Relaxed structures from a DFT study of the reaction C5H13O2Si* → C3H7* + C2H6O2Si* at a full inhibitor layer of trimethoxy(propyl)silane (bound by Si(nPr)(OMe)3 → SiC5H13O2* + CH2O* + ½ H2; 2.0 per nm²) on bare W(110)

They can include metastable forms and reference structures, such as a clean host or a free molecule. Learned potentials proposed many of the starting structures, and made any amorphous part.

A slab (C18H45O9Si3W84), relaxed in r2SCAN+rVV10 with the first 42 atoms held:
159
Lattice="12.9382 0 0 -5.9863 11.47 0 0 0 30" pbc="T T F"
W 3.862 0.273 6
W 11.586 0.819 6
W 6.373 1.365 6
W 1.159 1.912 6
W 8.883 2.458 6
W 3.669 3.004 6
W -1.545 3.55 6
W 6.179 4.096 6
W 0.965 4.643 6
W 8.69 5.189 6
W 3.476 5.735 6
W -1.738 6.281 6
W 5.986 6.827 6
W 0.772 7.374 6
W 8.497 7.92 6
W 3.283 8.466 6
W -1.931 9.012 6
W 5.793 9.558 6
W 0.579 10.104 6
W -4.635 10.651 6
W 3.09 11.197 6
W 0 0 8.235
W 7.724 0.546 8.235
W 2.51 1.092 8.235
W 10.235 1.639 8.235
W 5.021 2.185 8.235
W -0.193 2.731 8.235
W 7.531 3.277 8.235
W 2.317 3.823 8.235
W 10.042 4.37 8.235
W 4.828 4.916 8.235
W -0.386 5.462 8.235
W 7.338 6.008 8.235
W 2.124 6.554 8.235
W -3.09 7.101 8.235
W 4.635 7.647 8.235
W -0.579 8.193 8.235
W 7.145 8.739 8.235
W 1.931 9.285 8.235
W -3.283 9.832 8.235
W 4.441 10.378 8.235
W -0.772 10.924 8.235
W 11.593 0.815 10.449
W 5.991 6.824 10.45
W -4.623 10.644 10.417
W 3.868 0.278 10.484
W 6.375 1.365 10.477
W 1.152 1.925 10.478
W 8.873 2.464 10.472
W 3.671 2.995 10.477
W -1.551 3.52 10.493
W 6.17 4.103 10.488
W 0.96 4.652 10.454
W 8.695 5.186 10.49
W 3.485 5.734 10.492
W -1.74 6.276 10.462
W 0.806 7.377 10.452
W 8.497 7.907 10.475
W 3.274 8.468 10.495
W -1.931 9.005 10.463
W 5.773 9.557 10.468
W 0.571 10.113 10.475
W 3.085 11.197 10.494
W 7.706 0.528 12.62
W 10.089 4.411 12.646
W 4.808 4.954 12.638
W -0.367 5.419 12.589
W -0.545 8.135 12.581
W 7.18 8.741 12.617
W -3.299 9.83 12.63
W 6.978 11.408 12.558
W 2.456 1.073 12.674
W 10.198 1.616 12.735
W 5.002 2.173 12.697
W -0.2 2.741 12.694
W 7.495 3.284 12.658
W 2.322 3.807 12.695
W 7.325 6.026 12.704
W 2.12 6.511 12.741
W -3.051 7.172 12.717
W 4.573 7.692 12.712
W 1.923 9.322 12.697
W 4.472 10.41 12.696
W -0.794 10.927 12.665
O 11.662 1.812 14.334
C -1.968 8.569 14.338
O -2.051 10.013 14.292
C 11.677 0.373 14.358
O 8.566 6.546 14.38
C 7.448 7.383 14.464
H -0.85 8.349 14.549
H 12.765 0.072 14.567
H 7.737 8.473 14.62
Si 9.244 2.65 14.833
Si 3.052 2.769 14.846
O 2.555 1.088 14.877
O 4.766 2.385 14.885
O 7.616 3.174 14.89
O 9.989 4.206 14.861
O 2.225 6.66 14.935
Si 3.403 7.945 14.927
O 2.25 9.274 14.865
H -2.46 8.195 15.243
H 5.166 11.462 15.239
H 6.772 7.071 15.255
H 6.191 4.505 15.5
H 0.236 6.736 15.487
H 0.77 10.511 15.531
H -4.323 10.837 15.52
H 6.336 1.306 15.598
H -1.029 4.244 15.629
H -1.913 5.794 15.595
H 4.767 0.465 15.688
C 5.276 1.424 15.813
C -2.001 4.724 15.785
H 1.077 5.206 15.774
C 1.178 6.291 15.819
C 1.261 9.59 15.846
C 1.943 0.344 15.918
C 7.143 4.114 15.862
H 0.512 8.801 15.91
H 6.165 9.283 15.937
H 7.858 4.932 15.973
H 1.051 0.861 16.29
H 3.228 11.402 16.26
H 3.535 5.257 16.469
C 9.612 2.025 16.58
H 2.649 0.204 16.741
H 10.7 1.953 16.682
C 2.746 3.253 16.66
H 5.138 1.795 16.835
H 1.681 3.484 16.78
H 6.998 3.595 16.813
H -2.345 4.555 16.808
H 1.408 6.61 16.839
H 5.667 6.89 16.792
C 3.872 8.108 16.782
H 1.729 9.725 16.821
H 7.874 0.807 16.949
C 8.963 0.709 16.99
C 6.224 8.981 16.986
H 3.651 9.147 17.057
H 4.653 4.111 17.152
C 3.602 4.414 17.164
H 7.267 8.748 17.216
H 2.925 2.377 17.298
H 9.298 2.814 17.277
H 3.153 7.5 17.345
C 5.292 7.806 17.26
H 5.928 9.842 17.593
H 5.285 7.605 18.337
C 9.373 0.269 18.391
H 10.456 0.139 18.455
C 3.23 4.857 18.574
H 2.187 5.184 18.619
H 2.919 10.794 18.681
H 3.858 5.68 18.921
H 9.089 1.022 19.132
H 3.339 4.03 19.281
